Relaxed point defects in Zr48CrSi15 (P1)

Each is one defect in a periodic cell, named by the atoms that it adds and removes. Nearby atoms may have rearranged, and its site needn't be the most stable one. Unless it was free, the lattice is the bulk crystal's, which may come from another functional.

Si in place of one Zr atom (CrSi16Zr47, net moment 0.8 μB), relaxed in LDA:
64
Lattice="0 0 10.6622 10.8157 0 0 0 10.8157 0" pbc="T T T"
Zr 1.21 2.424 0.159
Zr 4.152 3.037 0.165
Si 8.615 5.898 0.218
Si 7.692 10.321 0.197
Zr 1.81 9.252 1.12
Cr 0.352 6.185 1.227
Zr 3.566 6.962 1.188
Zr 5.056 10.052 1.288
Zr 10.087 0.338 1.369
Zr 6.191 5.037 1.387
Zr 6.952 1.814 1.517
Zr 9.309 3.611 1.516
Si 10.369 8.455 2.425
Zr 2.995 1.191 2.511
Zr 2.332 4.263 2.506
Si 5.908 7.652 2.47
Zr 8.454 6.593 2.807
Zr 7.862 9.581 2.805
Si 0.49 2.234 2.875
Si 4.894 3.162 2.865
Zr 1.531 7.12 3.681
Zr 3.86 8.991 3.797
Zr 0.785 10.392 3.914
Zr 5.775 0.756 4.032
Zr 10.423 4.623 4.043
Zr 4.638 5.774 3.953
Zr 9.003 1.531 4.173
Zr 7.212 3.852 4.179
Si 3.152 0.473 5.128
Si 2.248 4.923 5.147
Zr 6.615 7.824 5.183
Zr 9.621 8.394 5.165
Zr 1.208 2.407 5.489
Zr 4.196 2.99 5.495
Si 8.551 5.888 5.526
Si 7.665 10.334 5.527
Zr 3.584 6.962 6.492
Zr 1.821 9.275 6.476
Zr 0.352 6.161 6.62
Zr 5.042 10.061 6.621
Zr 10.058 0.378 6.708
Zr 6.15 5.056 6.718
Zr 9.27 3.6 6.841
Zr 6.945 1.821 6.852
Si 5.881 7.668 7.806
Si 10.337 8.567 7.782
Zr 2.993 1.218 7.851
Zr 2.401 4.234 7.887
Zr 8.39 6.614 8.144
Zr 7.833 9.612 8.147
Si 0.476 2.278 8.204
Si 4.919 3.175 8.219
Zr 3.861 9.016 9.143
Zr 1.537 7.251 9.154
Zr 4.609 5.804 9.322
Zr 0.766 10.455 9.274
Zr 5.786 0.781 9.395
Zr 10.462 4.695 9.41
Zr 9.002 1.557 9.522
Zr 7.232 3.875 9.537
Si 3.159 0.493 10.465
Si 2.145 5.009 10.529
Zr 6.637 7.818 10.522
Zr 9.673 8.336 10.501

Si in place of one Cr atom (Si16Zr48), relaxed in LDA:
64
Lattice="0 0 10.6622 10.8157 0 0 0 10.8157 0" pbc="T T T"
Zr 1.206 2.429 0.145
Zr 4.204 2.992 0.145
Si 8.558 5.895 0.194
Si 7.667 10.341 0.194
Zr 3.593 6.963 1.147
Zr 1.817 9.274 1.148
Zr 0.369 6.172 1.287
Zr 5.042 10.065 1.287
Zr 10.058 0.375 1.371
Zr 6.166 5.047 1.371
Zr 6.957 1.822 1.511
Zr 9.268 3.598 1.51
Zr 2.987 1.211 2.512
Zr 2.423 4.209 2.512
Si 5.889 7.673 2.463
Si 10.336 8.564 2.463
Zr 8.394 6.619 2.811
Zr 7.831 9.618 2.81
Si 0.482 2.265 2.86
Si 4.928 3.156 2.86
Zr 1.549 7.231 3.813
Zr 3.861 9.007 3.812
Zr 5.777 0.764 4.036
Zr 10.449 4.656 4.036
Zr 4.651 5.783 3.952
Zr 0.759 10.454 3.952
Zr 9.001 1.554 4.175
Zr 7.225 3.866 4.176
Si 3.15 0.487 5.129
Si 2.26 4.934 5.129
Zr 6.614 7.837 5.178
Zr 9.612 8.4 5.178
Zr 1.206 2.429 5.476
Zr 4.204 2.992 5.476
Si 8.558 5.895 5.525
Si 7.668 10.342 5.525
Zr 3.593 6.962 6.479
Zr 1.817 9.274 6.478
Zr 0.368 6.172 6.618
Zr 5.041 10.065 6.618
Zr 10.059 0.374 6.702
Zr 6.167 5.046 6.702
Zr 6.957 1.823 6.841
Zr 9.269 3.599 6.842
Zr 2.987 1.212 7.843
Zr 2.423 4.21 7.844
Si 5.889 7.673 7.794
Si 10.336 8.563 7.794
Zr 8.395 6.619 8.141
Zr 7.831 9.617 8.142
Si 0.482 2.265 8.191
Si 4.928 3.156 8.191
Zr 1.549 7.23 9.143
Zr 3.861 9.006 9.143
Zr 4.651 5.782 9.283
Zr 0.759 10.454 9.283
Zr 5.777 0.764 9.367
Zr 10.449 4.657 9.367
Zr 9.001 1.555 9.507
Zr 7.225 3.867 9.507
Si 3.15 0.487 10.46
Si 2.259 4.934 10.46
Zr 6.614 7.836 10.509
Zr 9.612 8.4 10.509

One Zr vacancy (CrSi15Zr47), relaxed in LDA:
63
Lattice="0 0 10.6622 10.8157 0 0 0 10.8157 0" pbc="T T T"
Zr 1.184 2.407 0.166
Zr 4.223 3.003 0.157
Si 8.572 5.927 0.214
Si 7.625 10.332 0.163
Zr 3.604 6.984 1.166
Zr 1.786 9.35 1.212
Zr 0.379 6.154 1.296
Zr 5.042 10.1 1.317
Zr 6.165 5.065 1.381
Zr 6.948 1.851 1.513
Zr 9.326 3.636 1.542
Zr 2.931 1.224 2.536
Cr 0.208 1.683 2.476
Zr 2.303 4.085 2.534
Si 5.93 7.742 2.475
Si 10.336 8.473 2.522
Zr 8.382 6.616 2.829
Zr 7.971 9.747 2.759
Si 4.899 3.17 2.862
Zr 3.829 9.021 3.797
Zr 4.628 5.804 3.911
Zr 1.564 7.206 3.852
Zr 0.674 10.477 3.912
Zr 5.796 0.768 4.018
Zr 10.449 4.63 4.026
Zr 9.074 1.674 4.197
Zr 7.201 3.874 4.185
Si 3.125 0.478 5.135
Si 2.255 4.902 5.131
Zr 6.63 7.862 5.174
Zr 9.619 8.374 5.216
Zr 1.165 2.395 5.386
Zr 4.196 2.986 5.473
Si 8.565 5.884 5.54
Si 7.701 10.355 5.498
Zr 3.601 6.935 6.48
Zr 1.802 9.268 6.495
Zr 0.363 6.15 6.631
Zr 5.041 10.068 6.594
Zr 10.064 0.365 6.744
Zr 6.162 5.05 6.703
Zr 6.981 1.83 6.851
Zr 9.266 3.6 6.895
Zr 2.989 1.206 7.837
Zr 2.415 4.195 7.848
Si 5.898 7.682 7.792
Si 10.338 8.544 7.828
Zr 7.836 9.632 8.131
Si 0.483 2.252 8.198
Si 4.935 3.165 8.195
Zr 8.406 6.61 8.164
Zr 3.858 9.014 9.148
Zr 1.559 7.214 9.165
Zr 4.647 5.794 9.285
Zr 0.836 10.422 9.258
Zr 5.786 0.784 9.369
Zr 10.458 4.644 9.403
Zr 7.237 3.844 9.528
Zr 9.104 1.492 9.674
Si 3.162 0.497 10.463
Si 2.28 4.921 10.484
Zr 6.624 7.842 10.512
Zr 9.63 8.477 10.569

One Si vacancy (CrSi14Zr48), relaxed in LDA:
63
Lattice="0 0 10.6622 10.8157 0 0 0 10.8157 0" pbc="T T T"
Zr 1.205 2.453 0.114
Zr 4.209 2.997 0.151
Si 8.566 5.903 0.187
Si 7.709 10.345 0.218
Zr 3.598 6.935 1.141
Zr 1.835 9.238 1.175
Zr 0.349 6.093 1.306
Zr 5.041 10.088 1.324
Zr 6.155 5.046 1.376
Zr 10.15 0.406 1.458
Zr 6.948 1.822 1.52
Zr 9.227 3.592 1.496
Zr 2.87 1.221 2.546
Zr 2.379 4.193 2.548
Si 5.868 7.653 2.484
Si 10.354 8.523 2.481
Cr 0.469 2.405 2.833
Zr 8.384 6.624 2.811
Zr 7.842 9.602 2.825
Si 4.892 3.141 2.861
Zr 3.827 8.978 3.829
Zr 1.543 7.176 3.855
Zr 5.791 0.765 4.032
Zr 10.398 4.689 4.023
Zr 4.616 5.747 4.008
Zr 0.79 10.411 3.987
Zr 9.068 1.567 4.139
Zr 7.16 3.872 4.196
Si 3.173 0.456 5.147
Zr 6.599 7.831 5.192
Zr 9.608 8.388 5.188
Zr 1.239 2.433 5.384
Zr 4.22 2.955 5.493
Si 8.524 5.898 5.533
Si 7.683 10.346 5.535
Zr 0.383 6.147 6.547
Zr 3.616 6.992 6.516
Zr 1.832 9.248 6.502
Zr 5.064 10.078 6.63
Zr 10.094 0.358 6.704
Zr 6.133 5.058 6.716
Zr 9.281 3.592 6.813
Zr 6.974 1.824 6.852
Zr 2.455 4.21 7.794
Si 5.909 7.69 7.819
Si 10.342 8.537 7.797
Zr 2.987 1.208 7.853
Zr 8.412 6.616 8.145
Si 0.497 2.266 8.16
Si 4.939 3.141 8.206
Zr 7.853 9.628 8.158
Zr 1.561 7.19 9.082
Zr 3.865 9.014 9.163
Zr 10.453 4.657 9.327
Zr 4.653 5.783 9.286
Zr 0.779 10.439 9.285
Zr 5.796 0.77 9.4
Zr 9.029 1.554 9.499
Zr 7.23 3.854 9.516
Si 2.268 4.92 10.436
Si 3.144 0.491 10.475
Zr 6.62 7.844 10.535
Zr 9.635 8.413 10.534

One Cr vacancy (Si15Zr48), relaxed in LDA:
63
Lattice="0 0 10.6622 10.8157 0 0 0 10.8157 0" pbc="T T T"
Zr 4.201 2.991 0.143
Zr 1.202 2.449 0.179
Si 8.547 5.902 0.188
Si 7.695 10.343 0.214
Zr 3.589 6.964 1.148
Zr 1.828 9.307 1.198
Zr 0.356 6.132 1.294
Zr 5.044 10.082 1.298
Zr 6.162 5.048 1.372
Zr 10.08 0.401 1.494
Zr 6.974 1.835 1.514
Zr 9.236 3.606 1.491
Zr 2.952 1.231 2.522
Zr 2.443 4.196 2.495
Si 5.887 7.67 2.46
Si 10.332 8.544 2.47
Zr 8.402 6.612 2.81
Zr 7.832 9.602 2.822
Si 4.933 3.147 2.857
Zr 1.541 7.202 3.815
Zr 3.855 9.01 3.813
Zr 4.636 5.778 3.942
Zr 5.776 0.761 4.03
Zr 10.47 4.632 3.982
Zr 0.788 10.383 3.99
Zr 9.049 1.541 4.178
Zr 7.237 3.835 4.169
Si 3.145 0.489 5.127
Si 2.244 4.905 5.123
Zr 6.616 7.826 5.175
Zr 9.618 8.395 5.186
Zr 1.173 2.401 5.482
Zr 4.198 2.988 5.47
Si 8.582 5.875 5.513
Si 7.673 10.34 5.527
Zr 3.596 6.944 6.474
Zr 1.822 9.272 6.494
Zr 0.367 6.156 6.624
Zr 5.048 10.072 6.615
Zr 10.055 0.373 6.71
Zr 6.179 5.035 6.694
Zr 6.962 1.823 6.829
Zr 9.282 3.592 6.846
Zr 2.979 1.207 7.842
Zr 2.414 4.194 7.835
Si 5.894 7.67 7.79
Si 10.342 8.568 7.806
Zr 8.404 6.615 8.134
Zr 7.835 9.62 8.149
Si 0.488 2.257 8.214
Si 4.926 3.147 8.184
Zr 1.559 7.233 9.141
Zr 3.869 9.013 9.149
Zr 4.648 5.783 9.277
Zr 0.756 10.456 9.322
Zr 5.79 0.768 9.382
Zr 10.449 4.647 9.383
Zr 7.217 3.867 9.505
Zr 9.039 1.558 9.586
Si 2.264 4.94 10.448
Si 3.155 0.494 10.461
Zr 6.616 7.845 10.509
Zr 9.618 8.411 10.525
